Relaxed crystal structures

HfMo2O8 (C2/c), relaxed in HSE06:
{"group": "C2/c", "cell": {"a": 11.333, "b": 8.01, "c": 7.454, "beta": 122.26}, "sites": [["Hf", "4e", 0, 0.0193, 0.25], ["Mo", "8f", 0.2144, 0.2785, 0.7582], ["O", "8f", 0.0939, 0.1135, 0.5801], ["O", "8f", 0.1259, 0.456, 0.669], ["O", "8f", 0.1483, 0.1986, 0.2856], ["O", "8f", 0.1555, 0.1611, 0.9386]]}

SnMo2O8 (P-3m1), relaxed in HSE06:
{"group": "P-3m1", "cell": {"a": 5.771, "c": 6.545}, "sites": [["Sn", "1a", 0, 0, 0], ["Mo", "2d", "1/3", "2/3", 0.269], ["O", "2d", "1/3", "2/3", 0.5254], ["O", "6i", 0.1659, 0.8341, 0.1788]]}

PtMo2O8 (P-3), relaxed in HSE06:
{"group": "P-3", "cell": {"a": 5.549, "c": 6.747}, "sites": [["Pt", "1a", 0, 0, 0], ["Mo", "2d", "1/3", "2/3", 0.2518], ["O", "2d", "1/3", "2/3", 0.5], ["O", "6g", 0.2271, 0.3239, 0.1675]]}

PtMo2O8 (C2/c), relaxed in HSE06:
{"group": "C2/c", "cell": {"a": 9.361, "b": 11.665, "c": 4.855, "beta": 91.25}, "sites": [["Pt", "4e", 0, 0.3235, 0.25], ["Mo", "8f", 0.2502, 0.0951, 0.2261], ["O", "8f", 0.3683, 0.0626, 0.9033], ["O", "8f", 0.3812, 0.1749, 0.4125], ["O", "8f", 0.3442, 0.5375, 0.9948], ["O", "8f", 0.3706, 0.7008, 0.3896]]}

PtMo2O8 (Pnnm), relaxed in HSE06:
{"group": "Pnnm", "cell": {"a": 7.646, "b": 8.34, "c": 5.694}, "sites": [["Pt", "2a", 0, 0, 0], ["Mo", "4g", 0.3115, 0.313, 0], ["O", "4g", 0.1008, 0.2173, 0], ["O", "4g", 0.4723, 0.1796, 0], ["O", "8h", 0.1681, 0.9381, 0.2454]]}

PtMo2O8 (Pnnm), relaxed in HSEsol:
{"group": "Pnnm", "cell": {"a": 7.484, "b": 8.261, "c": 5.67}, "sites": [["Pt", "2a", 0, 0, 0], ["Mo", "4g", 0.308, 0.3176, 0], ["O", "4g", 0.0938, 0.2207, 0], ["O", "4g", 0.4727, 0.1841, 0], ["O", "8h", 0.1722, 0.9438, 0.2454]]}

PtMo2O8 (P213), relaxed in HSE06:
{"group": "P2_13", "cell": {"a": 8.875}, "sites": [["Pt", "4a", -0.0008, -0.0008, -0.0008], ["Mo", "4a", 0.3359, 0.3359, 0.3359], ["Mo", "4a", 0.6096, 0.6096, 0.6096], ["O", "12b", 0.2048, 0.4344, 0.4533], ["O", "12b", 0.7999, 0.5712, 0.5641], ["O", "4a", 0.4999, 0.4999, 0.4999], ["O", "4a", 0.2275, 0.2275, 0.2275]]}

PdMo2O8 (Pnnm), relaxed in HSE06:
{"group": "Pnnm", "cell": {"a": 7.565, "b": 8.24, "c": 5.654}, "sites": [["Pd", "2a", 0, 0, 0], ["Mo", "4g", 0.3064, 0.3169, 0], ["O", "4g", 0.0924, 0.2219, 0], ["O", "4g", 0.4681, 0.1807, 0], ["O", "8h", 0.1722, 0.9439, 0.2445]]}

PtMo2O8 (P2/c), relaxed in HSE06:
{"group": "P2/c", "cell": {"a": 10.182, "b": 5.836, "c": 4.969, "beta": 99.42}, "sites": [["Pt", "2e", 0, 0.6437, 0.25], ["Mo", "4g", 0.2354, 0.1779, 0.3507], ["O", "4g", 0.1064, 0.3855, 0.1219], ["O", "4g", 0.1154, 0.1253, 0.6154], ["O", "4g", 0.3148, 0.0868, 1.0686], ["O", "4g", 0.3379, 0.3746, 0.5013]]}

HfMo2O8 (C222), relaxed in HSE06:
{"group": "C222", "cell": {"a": 19.393, "b": 7.263, "c": 4.004}, "sites": [["Hf", "4e", 0.2338, 0, 0], ["Mo", "8l", 0.0929, 0.2536, 0.0886], ["O", "4f", 0.2284, 0, 0.5], ["O", "8l", 0.1854, 0.2956, 0.01], ["O", "4e", 0.1181, 0, 0], ["O", "4e", 0.4268, 0, 0], ["O", "4g", 0, 0.1929, 0], ["O", "8l", 0.0901, 0.2529, 0.5083]]}

GeMo2O8 (Pnnm), relaxed in HSE06:
{"group": "Pnnm", "cell": {"a": 7.652, "b": 8.326, "c": 5.542}, "sites": [["Ge", "2a", 0, 0, 0], ["Mo", "4g", 0.3198, 0.3031, 0], ["O", "4g", 0.1142, 0.1995, 0], ["O", "4g", 0.4821, 0.1713, 0], ["O", "8h", 0.1548, 0.9268, 0.2387]]}
